Relaxed structures from a DFT study of these cases:
- a 2-atom Sn cluster on bare NiSi(010), in the setting Pnma, whose b is the shortest axis
- a single Sn adatom on bare NiSi(010), in the setting Pnma, whose b is the shortest axis
- a 3-atom Sn cluster on bare NiSi(010), in the setting Pnma, whose b is the shortest axis

They can include metastable forms and reference structures, such as a clean host or a free molecule. Learned potentials proposed many of the starting structures, and made any amorphous part.

A slab (Ni40Si40Sn), relaxed in r2SCAN+rVV10 with the first 32 atoms held:
81
Lattice="10.1792 0 0 0 11.0949 0 0 0 25.1" pbc="T T F"
Si 4.181 0.468 2
Si 9.271 0.468 2
Si 1.636 2.305 2
Si 6.726 2.305 2
Ni 5.048 3.819 2
Ni 10.138 3.819 2
Ni 2.504 4.502 2
Ni 7.593 4.502 2
Si 4.181 6.016 2
Si 9.271 6.016 2
Si 1.636 7.853 2
Si 6.726 7.853 2
Ni 5.048 9.367 2
Ni 10.138 9.367 2
Ni 2.504 10.049 2
Ni 7.593 10.049 2
Ni 2.586 1.046 3.674
Ni 7.676 1.046 3.674
Ni 0.041 1.728 3.674
Ni 5.131 1.728 3.674
Si 3.453 3.242 3.674
Si 8.543 3.242 3.674
Si 0.908 5.079 3.674
Si 5.998 5.079 3.674
Ni 2.586 6.593 3.674
Ni 7.676 6.593 3.674
Ni 0.041 7.276 3.674
Ni 5.131 7.276 3.674
Si 3.453 8.79 3.674
Si 8.543 8.79 3.674
Si 0.908 10.627 3.674
Si 5.998 10.627 3.674
Si 4.182 0.298 5.19
Si 9.263 0.305 5.198
Si 1.629 2.473 5.193
Si 6.728 2.47 5.199
Ni 2.467 9.954 5.343
Ni 5.018 3.921 5.362
Ni 10.106 3.928 5.367
Ni 2.487 4.594 5.362
Ni 7.573 4.6 5.382
Si 4.164 6.122 5.428
Si 9.253 6.128 5.436
Si 6.705 7.742 5.438
Si 1.624 7.751 5.429
Ni 5.026 9.27 5.38
Ni 10.121 9.272 5.374
Ni 7.557 9.945 5.359
Ni 2.583 1.064 6.61
Ni 7.668 1.058 6.642
Ni 0.038 1.705 6.639
Ni 5.135 1.698 6.62
Si 3.437 3.154 6.907
Si 8.514 3.161 6.915
Si 0.891 10.692 6.923
Si 5.964 10.685 6.939
Si 0.977 5.014 7.177
Si 5.992 5.019 7.182
Ni 2.574 6.657 7.242
Ni 5.082 7.238 7.248
Si 3.456 8.902 7.168
Si 8.598 8.872 7.164
Ni 7.622 6.659 7.293
Ni 0.011 7.219 7.266
Ni 5.013 3.33 8.528
Ni 10.115 3.396 8.5
Ni 2.459 10.528 8.54
Ni 7.575 10.478 8.523
Si 9.373 0.848 8.599
Si 4.284 0.859 8.576
Si 1.692 1.844 8.597
Si 6.846 1.924 8.596
Ni 2.426 4.062 8.618
Ni 7.516 4.16 8.59
Si 9.238 5.563 8.623
Ni 10.081 9.724 8.625
Si 4.155 5.485 8.738
Si 1.587 8.261 8.73
Si 6.722 8.324 8.682
Ni 4.974 9.703 8.679
Sn 3.915 7.753 10.023

A slab (Ni40Si40Sn), relaxed in RPBE with the first 32 atoms held:
81
Lattice="10.1792 0 0 0 11.0949 0 0 0 25.1" pbc="T T F"
Si 4.181 0.468 2
Si 9.271 0.468 2
Si 1.636 2.305 2
Si 6.726 2.305 2
Ni 5.048 3.819 2
Ni 10.138 3.819 2
Ni 2.504 4.502 2
Ni 7.593 4.502 2
Si 4.181 6.016 2
Si 9.271 6.016 2
Si 1.636 7.853 2
Si 6.726 7.853 2
Ni 5.048 9.367 2
Ni 10.138 9.367 2
Ni 2.504 10.049 2
Ni 7.593 10.049 2
Ni 2.586 1.046 3.674
Ni 7.676 1.046 3.674
Ni 0.041 1.728 3.674
Ni 5.131 1.728 3.674
Si 3.453 3.242 3.674
Si 8.543 3.242 3.674
Si 0.908 5.079 3.674
Si 5.998 5.079 3.674
Ni 2.586 6.593 3.674
Ni 7.676 6.593 3.674
Ni 0.041 7.276 3.674
Ni 5.131 7.276 3.674
Si 3.453 8.79 3.674
Si 8.543 8.79 3.674
Si 0.908 10.627 3.674
Si 5.998 10.627 3.674
Si 4.189 0.343 5.29
Si 9.276 0.358 5.302
Si 1.638 2.423 5.295
Si 6.743 2.426 5.299
Ni 5.02 3.922 5.425
Ni 10.104 3.92 5.416
Ni 2.48 4.597 5.431
Ni 7.567 4.606 5.44
Ni 5.019 9.262 5.45
Ni 10.115 9.27 5.443
Ni 2.469 9.951 5.413
Ni 7.56 9.951 5.415
Si 4.176 6.157 5.516
Si 9.264 6.16 5.522
Si 1.629 7.712 5.514
Si 6.718 7.707 5.525
Ni 2.603 1.065 6.816
Ni 7.692 1.067 6.841
Ni 0.058 1.709 6.845
Ni 5.154 1.699 6.808
Si 3.454 3.207 7.054
Si 8.528 3.227 7.07
Si 0.902 10.643 7.075
Si 5.987 10.639 7.079
Si 0.943 4.957 7.298
Si 6.003 4.963 7.314
Si 3.457 8.93 7.312
Si 8.578 8.917 7.289
Ni 2.574 6.633 7.38
Ni 7.636 6.648 7.431
Ni 0.014 7.22 7.413
Ni 5.094 7.234 7.407
Si 4.33 0.862 8.828
Ni 5.005 3.305 8.797
Ni 10.098 3.37 8.786
Ni 2.421 4.085 8.825
Ni 7.516 4.167 8.834
Ni 10.072 9.704 8.841
Ni 2.458 10.526 8.8
Ni 7.564 10.5 8.79
Si 9.409 0.859 8.865
Si 1.735 1.843 8.867
Si 6.889 1.909 8.865
Si 4.186 5.51 8.931
Si 9.268 5.597 8.871
Si 1.603 8.219 8.921
Si 6.762 8.283 8.915
Ni 4.992 9.697 8.89
Sn 3.919 7.766 10.34

A slab (Ni40Si40Sn2), relaxed in r2SCAN+rVV10 with the first 32 atoms held:
82
Lattice="10.1792 0 0 0 11.0949 0 0 0 25.1" pbc="T T F"
Si 4.181 0.468 2
Si 9.271 0.468 2
Si 1.636 2.305 2
Si 6.726 2.305 2
Ni 5.048 3.819 2
Ni 10.138 3.819 2
Ni 2.504 4.502 2
Ni 7.593 4.502 2
Si 4.181 6.016 2
Si 9.271 6.016 2
Si 1.636 7.853 2
Si 6.726 7.853 2
Ni 5.048 9.367 2
Ni 10.138 9.367 2
Ni 2.504 10.049 2
Ni 7.593 10.049 2
Ni 2.586 1.046 3.674
Ni 7.676 1.046 3.674
Ni 0.041 1.728 3.674
Ni 5.131 1.728 3.674
Si 3.453 3.242 3.674
Si 8.543 3.242 3.674
Si 0.908 5.079 3.674
Si 5.998 5.079 3.674
Ni 2.586 6.593 3.674
Ni 7.676 6.593 3.674
Ni 0.041 7.276 3.674
Ni 5.131 7.276 3.674
Si 3.453 8.79 3.674
Si 8.543 8.79 3.674
Si 0.908 10.627 3.674
Si 5.998 10.627 3.674
Si 9.27 5.846 5.197
Si 4.176 5.858 5.192
Si 1.631 8.014 5.197
Si 6.725 8.022 5.192
Ni 2.464 4.408 5.341
Si 4.167 0.581 5.439
Si 9.251 0.579 5.445
Si 1.618 2.201 5.431
Si 6.702 2.196 5.445
Ni 5.026 3.73 5.376
Ni 10.117 3.716 5.386
Ni 7.558 4.395 5.359
Ni 5.014 9.473 5.354
Ni 10.108 9.472 5.362
Ni 2.492 10.142 5.365
Ni 7.575 10.146 5.366
Ni 2.587 6.616 6.629
Ni 7.673 6.609 6.612
Ni 0.038 7.25 6.635
Ni 5.133 7.266 6.616
Si 0.893 5.15 6.917
Si 5.966 5.159 6.915
Si 3.434 8.711 6.912
Si 8.511 8.716 6.915
Ni 2.568 1.112 7.235
Si 3.476 3.346 7.153
Si 8.537 3.296 7.165
Si 0.975 10.547 7.164
Si 6.024 10.518 7.172
Ni 7.624 1.089 7.265
Ni 5.091 1.675 7.28
Ni 10.171 1.656 7.302
Ni 2.474 4.965 8.528
Ni 7.565 4.963 8.519
Ni 5.026 8.882 8.545
Ni 10.123 8.919 8.507
Ni 10.047 4.173 8.59
Si 4.284 6.426 8.583
Si 9.382 6.404 8.597
Si 1.726 7.42 8.611
Si 6.849 7.439 8.577
Ni 2.443 9.646 8.624
Si 1.557 2.725 8.697
Ni 4.982 4.191 8.658
Ni 7.545 9.666 8.672
Si 4.154 11.094 8.741
Si 9.288 11.085 8.691
Si 6.732 2.796 8.815
Sn 6.725 0.493 10.125
Sn 3.86 2.396 10.089

A slab (Ni40Si40Sn2), relaxed in r2SCAN+rVV10 with the first 32 atoms held:
82
Lattice="10.1792 0 0 0 11.0949 0 0 0 25.1" pbc="T T F"
Si 4.181 0.468 2
Si 9.271 0.468 2
Si 1.636 2.305 2
Si 6.726 2.305 2
Ni 5.048 3.819 2
Ni 10.138 3.819 2
Ni 2.504 4.502 2
Ni 7.593 4.502 2
Si 4.181 6.016 2
Si 9.271 6.016 2
Si 1.636 7.853 2
Si 6.726 7.853 2
Ni 5.048 9.367 2
Ni 10.138 9.367 2
Ni 2.504 10.049 2
Ni 7.593 10.049 2
Ni 2.586 1.046 3.674
Ni 7.676 1.046 3.674
Ni 0.041 1.728 3.674
Ni 5.131 1.728 3.674
Si 3.453 3.242 3.674
Si 8.543 3.242 3.674
Si 0.908 5.079 3.674
Si 5.998 5.079 3.674
Ni 2.586 6.593 3.674
Ni 7.676 6.593 3.674
Ni 0.041 7.276 3.674
Ni 5.131 7.276 3.674
Si 3.453 8.79 3.674
Si 8.543 8.79 3.674
Si 0.908 10.627 3.674
Si 5.998 10.627 3.674
Si 4.179 0.289 5.189
Si 9.267 0.29 5.18
Si 1.637 2.483 5.186
Si 6.717 2.484 5.185
Ni 7.551 9.947 5.344
Ni 5.012 3.932 5.365
Ni 10.103 3.93 5.362
Ni 2.482 4.602 5.37
Ni 7.579 4.602 5.372
Si 4.155 6.13 5.446
Si 9.257 6.132 5.435
Si 1.619 7.735 5.449
Si 6.71 7.746 5.431
Ni 5.029 9.264 5.372
Ni 10.116 9.265 5.382
Ni 2.466 9.936 5.362
Ni 2.581 1.058 6.597
Ni 7.669 1.066 6.592
Ni 0.041 1.707 6.592
Ni 5.126 1.701 6.616
Si 3.427 3.17 6.916
Si 8.522 3.152 6.902
Si 0.876 10.697 6.924
Si 5.976 10.694 6.915
Si 0.955 4.985 7.196
Si 6.019 5.029 7.178
Ni 7.66 6.658 7.245
Si 3.465 8.851 7.173
Si 8.569 8.894 7.162
Ni 2.554 6.645 7.27
Ni 0.007 7.227 7.266
Ni 5.1 7.221 7.272
Ni 10.11 3.325 8.519
Ni 5.026 3.387 8.5
Ni 2.482 10.505 8.508
Ni 7.558 10.525 8.514
Si 4.283 0.864 8.585
Si 9.371 0.865 8.555
Si 1.756 1.895 8.561
Si 6.798 1.868 8.576
Ni 7.517 4.101 8.591
Ni 4.97 9.73 8.605
Ni 2.456 4.115 8.657
Si 9.255 5.509 8.72
Si 6.666 8.284 8.706
Ni 10.078 9.719 8.67
Si 4.24 5.589 8.805
Si 1.666 8.333 8.816
Sn 8.998 7.815 10.035
Sn 2.014 6.12 10.217

A slab (Ni40Si40Sn2), relaxed in r2SCAN+rVV10 with the first 32 atoms held:
82
Lattice="10.1792 0 0 0 11.0949 0 0 0 25.1" pbc="T T F"
Si 4.181 0.468 2
Si 9.271 0.468 2
Si 1.636 2.305 2
Si 6.726 2.305 2
Ni 5.048 3.819 2
Ni 10.138 3.819 2
Ni 2.504 4.502 2
Ni 7.593 4.502 2
Si 4.181 6.016 2
Si 9.271 6.016 2
Si 1.636 7.853 2
Si 6.726 7.853 2
Ni 5.048 9.367 2
Ni 10.138 9.367 2
Ni 2.504 10.049 2
Ni 7.593 10.049 2
Ni 2.586 1.046 3.674
Ni 7.676 1.046 3.674
Ni 0.041 1.728 3.674
Ni 5.131 1.728 3.674
Si 3.453 3.242 3.674
Si 8.543 3.242 3.674
Si 0.908 5.079 3.674
Si 5.998 5.079 3.674
Ni 2.586 6.593 3.674
Ni 7.676 6.593 3.674
Ni 0.041 7.276 3.674
Ni 5.131 7.276 3.674
Si 3.453 8.79 3.674
Si 8.543 8.79 3.674
Si 0.908 10.627 3.674
Si 5.998 10.627 3.674
Si 4.177 0.294 5.182
Si 9.269 0.291 5.191
Si 1.629 2.482 5.185
Si 6.726 2.483 5.186
Ni 2.461 9.946 5.346
Ni 5.014 3.93 5.36
Ni 10.104 3.931 5.364
Ni 2.488 4.602 5.372
Ni 7.574 4.601 5.367
Si 4.166 6.133 5.437
Si 9.248 6.132 5.447
Si 1.62 7.742 5.434
Si 6.705 7.736 5.445
Ni 5.025 9.268 5.381
Ni 10.118 9.262 5.378
Ni 7.556 9.936 5.364
Ni 2.58 1.067 6.601
Ni 7.67 1.06 6.599
Ni 0.037 1.704 6.621
Ni 5.128 1.712 6.598
Si 3.43 3.16 6.909
Si 8.515 3.173 6.916
Si 0.886 10.695 6.918
Si 5.962 10.701 6.922
Si 0.946 5.017 7.18
Si 6.036 4.979 7.186
Ni 2.571 6.66 7.25
Si 8.546 8.844 7.174
Si 3.477 8.889 7.162
Ni 7.636 6.641 7.267
Ni 0.002 7.209 7.293
Ni 5.096 7.223 7.276
Ni 5.022 3.337 8.525
Ni 10.117 3.383 8.505
Ni 2.468 10.513 8.514
Ni 7.567 10.506 8.508
Si 4.274 0.869 8.561
Si 9.373 0.86 8.586
Si 1.718 1.879 8.583
Si 6.838 1.891 8.562
Ni 2.441 4.107 8.61
Ni 10.052 9.726 8.602
Ni 7.545 4.11 8.665
Si 4.172 5.53 8.745
Si 1.563 8.279 8.711
Ni 4.981 9.728 8.669
Si 9.303 5.566 8.77
Si 6.743 8.341 8.816
Sn 3.88 7.876 10.067
Sn 6.911 6.083 10.165

A slab (Ni40Si40Sn2), relaxed in RPBE with the first 32 atoms held:
82
Lattice="10.1792 0 0 0 11.0949 0 0 0 25.1" pbc="T T F"
Si 4.181 0.468 2
Si 9.271 0.468 2
Si 1.636 2.305 2
Si 6.726 2.305 2
Ni 5.048 3.819 2
Ni 10.138 3.819 2
Ni 2.504 4.502 2
Ni 7.593 4.502 2
Si 4.181 6.016 2
Si 9.271 6.016 2
Si 1.636 7.853 2
Si 6.726 7.853 2
Ni 5.048 9.367 2
Ni 10.138 9.367 2
Ni 2.504 10.049 2
Ni 7.593 10.049 2
Ni 2.586 1.046 3.674
Ni 7.676 1.046 3.674
Ni 0.041 1.728 3.674
Ni 5.131 1.728 3.674
Si 3.453 3.242 3.674
Si 8.543 3.242 3.674
Si 0.908 5.079 3.674
Si 5.998 5.079 3.674
Ni 2.586 6.593 3.674
Ni 7.676 6.593 3.674
Ni 0.041 7.276 3.674
Ni 5.131 7.276 3.674
Si 3.453 8.79 3.674
Si 8.543 8.79 3.674
Si 0.908 10.627 3.674
Si 5.998 10.627 3.674
Si 4.194 0.334 5.289
Si 9.274 0.346 5.285
Si 1.645 2.439 5.283
Si 6.732 2.429 5.289
Ni 5.016 3.923 5.418
Ni 10.103 3.933 5.421
Ni 2.478 4.609 5.436
Ni 7.572 4.605 5.437
Ni 5.021 9.253 5.448
Ni 2.468 9.934 5.428
Ni 7.554 9.948 5.411
Si 4.173 6.164 5.532
Si 9.267 6.169 5.523
Si 1.626 7.699 5.534
Si 6.718 7.708 5.512
Ni 10.107 9.262 5.452
Ni 2.604 1.064 6.788
Ni 7.691 1.067 6.813
Ni 0.059 1.722 6.796
Ni 5.149 1.698 6.818
Si 3.445 3.221 7.06
Si 8.531 3.216 7.059
Si 5.99 10.64 7.069
Si 0.891 10.664 7.06
Si 0.939 4.934 7.321
Si 6.025 4.956 7.299
Si 3.452 8.887 7.31
Si 8.556 8.927 7.305
Ni 2.552 6.631 7.42
Ni 7.66 6.646 7.377
Ni 0.012 7.231 7.431
Ni 5.096 7.205 7.442
Si 4.328 0.866 8.846
Si 9.401 0.887 8.822
Si 1.783 1.878 8.813
Ni 10.105 3.327 8.796
Ni 5.02 3.35 8.778
Ni 7.523 4.12 8.834
Ni 4.965 9.708 8.826
Ni 2.468 10.531 8.773
Ni 7.554 10.52 8.786
Si 6.85 1.869 8.855
Ni 2.464 4.117 8.882
Si 9.271 5.568 8.938
Si 6.679 8.236 8.912
Ni 10.078 9.736 8.875
Si 4.235 5.579 8.964
Si 1.671 8.312 9.02
Sn 8.988 7.916 10.403
Sn 1.708 6.043 10.462

A slab (Ni40Si40Sn3), relaxed in r2SCAN+rVV10 with the first 32 atoms held:
83
Lattice="10.1792 0 0 0 11.0949 0 0 0 25.1" pbc="T T F"
Si 4.181 0.468 2
Si 9.271 0.468 2
Si 1.636 2.305 2
Si 6.726 2.305 2
Ni 5.048 3.819 2
Ni 10.138 3.819 2
Ni 2.504 4.502 2
Ni 7.593 4.502 2
Si 4.181 6.016 2
Si 9.271 6.016 2
Si 1.636 7.853 2
Si 6.726 7.853 2
Ni 5.048 9.367 2
Ni 10.138 9.367 2
Ni 2.504 10.049 2
Ni 7.593 10.049 2
Ni 2.586 1.046 3.674
Ni 7.676 1.046 3.674
Ni 0.041 1.728 3.674
Ni 5.131 1.728 3.674
Si 3.453 3.242 3.674
Si 8.543 3.242 3.674
Si 0.908 5.079 3.674
Si 5.998 5.079 3.674
Ni 2.586 6.593 3.674
Ni 7.676 6.593 3.674
Ni 0.041 7.276 3.674
Ni 5.131 7.276 3.674
Si 3.453 8.79 3.674
Si 8.543 8.79 3.674
Si 0.908 10.627 3.674
Si 5.998 10.627 3.674
Si 4.181 5.844 5.191
Si 9.266 5.856 5.193
Si 1.629 8.025 5.188
Si 6.727 8.011 5.195
Ni 5.014 9.462 5.345
Si 4.159 0.572 5.431
Si 9.249 0.589 5.45
Si 6.71 2.193 5.44
Ni 5.034 3.721 5.37
Ni 10.119 3.724 5.37
Ni 2.471 4.388 5.368
Ni 7.559 4.399 5.354
Ni 10.098 9.478 5.358
Ni 2.485 10.148 5.375
Ni 7.578 10.144 5.378
Si 1.614 2.189 5.455
Ni 2.583 6.61 6.603
Ni 7.682 6.611 6.637
Ni 0.036 7.273 6.619
Ni 5.133 7.25 6.621
Si 0.875 5.162 6.902
Si 5.983 5.158 6.912
Si 3.43 8.712 6.911
Si 8.511 8.722 6.929
Si 6.034 10.509 7.15
Ni 5.104 1.653 7.242
Si 3.478 3.297 7.168
Si 8.573 3.338 7.161
Si 0.935 10.528 7.162
Ni 2.545 1.101 7.299
Ni 7.633 1.103 7.288
Ni 10.177 1.667 7.299
Ni 2.483 4.965 8.498
Ni 7.574 4.957 8.538
Ni 5.023 8.892 8.524
Ni 10.121 8.913 8.538
Ni 4.958 4.222 8.604
Si 9.39 6.416 8.58
Si 4.268 6.453 8.598
Si 1.746 7.445 8.564
Si 6.841 7.456 8.598
Si 4.181 0.016 8.74
Si 6.663 2.783 8.718
Ni 10.094 4.193 8.656
Ni 2.454 9.668 8.659
Ni 7.538 9.697 8.683
Si 9.276 0.011 8.807
Si 1.681 2.798 8.819
Sn 6.495 0.446 10.151
Sn 1.706 0.483 10.171
Sn 9.202 2.414 10.206

A slab (Ni40Si40Sn3), relaxed in r2SCAN+rVV10 with the first 32 atoms held:
83
Lattice="10.1792 0 0 0 11.0949 0 0 0 25.1" pbc="T T F"
Si 4.181 0.468 2
Si 9.271 0.468 2
Si 1.636 2.305 2
Si 6.726 2.305 2
Ni 5.048 3.819 2
Ni 10.138 3.819 2
Ni 2.504 4.502 2
Ni 7.593 4.502 2
Si 4.181 6.016 2
Si 9.271 6.016 2
Si 1.636 7.853 2
Si 6.726 7.853 2
Ni 5.048 9.367 2
Ni 10.138 9.367 2
Ni 2.504 10.049 2
Ni 7.593 10.049 2
Ni 2.586 1.046 3.674
Ni 7.676 1.046 3.674
Ni 0.041 1.728 3.674
Ni 5.131 1.728 3.674
Si 3.453 3.242 3.674
Si 8.543 3.242 3.674
Si 0.908 5.079 3.674
Si 5.998 5.079 3.674
Ni 2.586 6.593 3.674
Ni 7.676 6.593 3.674
Ni 0.041 7.276 3.674
Ni 5.131 7.276 3.674
Si 3.453 8.79 3.674
Si 8.543 8.79 3.674
Si 0.908 10.627 3.674
Si 5.998 10.627 3.674
Si 4.172 0.293 5.185
Si 9.273 0.305 5.192
Si 1.631 2.469 5.191
Si 6.726 2.483 5.187
Ni 7.558 9.953 5.347
Ni 5.016 3.937 5.373
Ni 10.103 3.925 5.359
Ni 2.484 4.598 5.371
Ni 7.579 4.601 5.367
Si 9.254 6.129 5.437
Si 1.615 7.731 5.448
Si 6.703 7.749 5.429
Ni 5.028 9.268 5.373
Ni 10.123 9.271 5.378
Ni 2.464 9.934 5.364
Si 4.159 6.135 5.453
Ni 2.578 1.047 6.616
Ni 7.676 1.072 6.613
Ni 0.044 1.709 6.633
Ni 5.127 1.71 6.597
Si 3.417 3.159 6.906
Si 8.524 3.166 6.916
Si 0.872 10.69 6.937
Si 5.973 10.701 6.912
Si 0.941 4.989 7.168
Si 6.03 5.029 7.175
Ni 7.657 6.676 7.242
Si 3.485 8.883 7.171
Si 8.579 8.903 7.155
Ni 2.548 6.656 7.3
Ni 0.004 7.216 7.281
Ni 5.099 7.221 7.293
Ni 5.029 3.368 8.488
Ni 10.116 3.378 8.528
Ni 2.487 10.488 8.53
Ni 7.563 10.514 8.515
Si 4.281 0.873 8.554
Si 9.375 0.856 8.587
Si 1.746 1.921 8.566
Si 6.804 1.877 8.583
Ni 7.508 4.105 8.611
Ni 2.463 4.139 8.656
Si 9.217 5.543 8.725
Ni 5.001 9.748 8.662
Ni 10.08 9.71 8.689
Si 4.234 5.532 8.821
Si 1.643 8.307 8.811
Si 6.731 8.303 8.757
Sn 1.61 5.936 10.211
Sn 4.284 7.837 10.192
Sn 9.04 7.856 10.163

A slab (Ni40Si40Sn3), relaxed in RPBE with the first 32 atoms held:
83
Lattice="10.1792 0 0 0 11.0949 0 0 0 25.1" pbc="T T F"
Si 4.181 0.468 2
Si 9.271 0.468 2
Si 1.636 2.305 2
Si 6.726 2.305 2
Ni 5.048 3.819 2
Ni 10.138 3.819 2
Ni 2.504 4.502 2
Ni 7.593 4.502 2
Si 4.181 6.016 2
Si 9.271 6.016 2
Si 1.636 7.853 2
Si 6.726 7.853 2
Ni 5.048 9.367 2
Ni 10.138 9.367 2
Ni 2.504 10.049 2
Ni 7.593 10.049 2
Ni 2.586 1.046 3.674
Ni 7.676 1.046 3.674
Ni 0.041 1.728 3.674
Ni 5.131 1.728 3.674
Si 3.453 3.242 3.674
Si 8.543 3.242 3.674
Si 0.908 5.079 3.674
Si 5.998 5.079 3.674
Ni 2.586 6.593 3.674
Ni 7.676 6.593 3.674
Ni 0.041 7.276 3.674
Ni 5.131 7.276 3.674
Si 3.453 8.79 3.674
Si 8.543 8.79 3.674
Si 0.908 10.627 3.674
Si 5.998 10.627 3.674
Si 4.181 0.326 5.276
Si 9.282 0.346 5.286
Si 1.641 2.432 5.284
Si 6.739 2.449 5.28
Ni 5.013 3.944 5.434
Ni 10.103 3.933 5.421
Ni 2.476 4.611 5.442
Ni 7.57 4.617 5.441
Ni 2.463 9.925 5.427
Ni 7.558 9.948 5.411
Si 4.174 6.176 5.542
Si 9.267 6.169 5.522
Si 1.628 7.69 5.533
Si 6.717 7.709 5.513
Ni 5.021 9.251 5.451
Ni 10.114 9.259 5.451
Ni 2.599 1.045 6.794
Ni 7.694 1.076 6.797
Ni 0.061 1.715 6.811
Ni 5.144 1.71 6.769
Si 3.429 3.203 7.048
Si 8.535 3.219 7.06
Si 0.886 10.65 7.075
Si 5.99 10.655 7.056
Si 0.933 4.944 7.31
Si 6.014 4.982 7.314
Si 3.472 8.921 7.316
Si 8.571 8.941 7.298
Ni 2.556 6.643 7.444
Ni 7.659 6.664 7.385
Ni 0.012 7.223 7.431
Ni 5.103 7.224 7.457
Si 4.319 0.886 8.79
Si 9.414 0.879 8.831
Si 1.778 1.889 8.814
Si 6.844 1.864 8.835
Ni 5.014 3.334 8.753
Ni 10.105 3.349 8.794
Ni 7.506 4.112 8.832
Ni 2.481 10.514 8.79
Ni 7.564 10.537 8.774
Ni 2.458 4.125 8.876
Si 9.238 5.569 8.928
Ni 5.01 9.74 8.877
Ni 10.086 9.72 8.903
Si 4.236 5.554 9.033
Si 1.655 8.277 9.017
Si 6.761 8.273 8.964
Sn 1.569 5.884 10.538
Sn 4.222 7.863 10.501
Sn 9.064 7.881 10.495
